Relaxed crystal structures

Al3BC3 (P63), relaxed in r2SCAN:
{"group": "P6_3", "cell": {"a": 5.569, "c": 5.46}, "sites": [["Al", "6c", 0.337, 0.0503, 0.29], ["B", "2b", "1/3", "2/3", 0.1601], ["C", "6c", 0.0529, 0.6756, 0.1619]]}

Al3BC3 (P63/m), relaxed in r2SCAN:
{"group": "P6_3/m", "cell": {"a": 5.853, "c": 4.522}, "sites": [["Al", "6h", 0.3477, 0.0648, 0.25], ["B", "2c", "1/3", "2/3", 0.25], ["C", "6h", 0.0728, 0.6857, 0.25]]}

Be3BN3 (P63), relaxed in r2SCAN:
{"group": "P6_3", "cell": {"a": 4.896, "c": 4.772}, "sites": [["Be", "6c", 0.3275, 0.0492, 0.28], ["B", "2b", "1/3", "2/3", 0.1491], ["N", "6c", 0.0447, 0.6809, 0.148]]}

Cu3BO3 (R32), relaxed in r2SCAN:
{"group": "R32", "cell": {"a": 9.226, "c": 2.913}, "sites": [["Cu", "9d", 0.521, 0, 0], ["B", "3a", 0, 0, 0], ["O", "9d", 0.1488, 0, 0]]}

Mg3BN3 (R-3c), relaxed in r2SCAN:
{"group": "R-3c", "cell": {"a": 5.914, "c": 14.319}, "sites": [["Mg", "18e", 0.6018, 0, 0.25], ["B", "6a", 0, 0, 0.25], ["N", "18e", 0.2537, 0, 0.25]]}
